Crystal record: Pd3AgSn2Sb6 (R-3)

This crystal was modelled from Pd3AuSn2Sb6 (R-3; itself a constructed crystal) by replacing Au by Ag.

How was it computed?
The geometry is from r2SCAN (VASP, 500 eV cutoff) under symmetry constraints. Values from PBEsol (GPAW), the machine-learned potential MACE-MPA-0 and BEEF-vdW (VASP) follow a separate relaxation.

Computing times, on virtual CPUs of a shared Intel Xeon server
Method | k-points | One run
r2SCAN (VASP) | 5×5×5 | not given
PBEsol (GPAW) | 5×5×5 | 2.3 min on 8 CPUs
BEEF-vdW (VASP) | 5×5×5 | not given
MACE-MPA-0 | n/a | under 1 s on 1 CPU
One run is the wall time to compute the 12-atom cell from scratch, at fixed geometry with those k-points, plus any analysis of its bands, orbitals and charges, which differs between methods.

BEEF-vdW is a GGA with nonlocal correlation for dispersion forces, fitted with surface chemistry in mind. The density of states is a broadened average over interpolated bands, and can be 20% or more from the value at the Fermi level itself.

Where are the atoms?
The crystal is trigonal (R-3). Its primitive cell in extended XYZ format, in Å:
12
Lattice="4.6751 2.6992 3.786 -4.6751 2.6992 3.786 0 -5.3983 3.786" pbc="T T T"
Pd 0 -2.699 1.893
Pd 2.338 1.35 1.893
Pd -2.338 1.35 1.893
Sn 0 0 1.45
Sn 0 0 9.908
Sb -1.185 2.087 7.142
Sb 1.185 -2.087 4.216
Sb -1.215 -2.069 7.142
Sb 1.215 2.069 4.216
Sb 2.399 -0.017 7.142
Sb -2.399 0.017 4.216
Ag 0 0 5.679

What does the calculation predict?
Formation energy (eV/atom): r2SCAN gives −0.186, PBEsol gives −0.232, MACE-MPA-0 gives −0.221, BEEF-vdW gives −0.153
Volume per atom (Å³): r2SCAN gives 23.89, PBEsol gives 23.13, MACE-MPA-0 gives 24.46, BEEF-vdW gives 25.17
Bulk modulus (GPa): MACE-MPA-0 gives 66
Density of states within 0.4 eV of E_F (states/eV per atom): r2SCAN gives 0.48, PBEsol gives 0.49, BEEF-vdW gives 0.55

It has no band gap in r2SCAN.

What is known of its stability?
At 0 K, MACE-MPA-0 finds no imaginary vibration at the zone centre.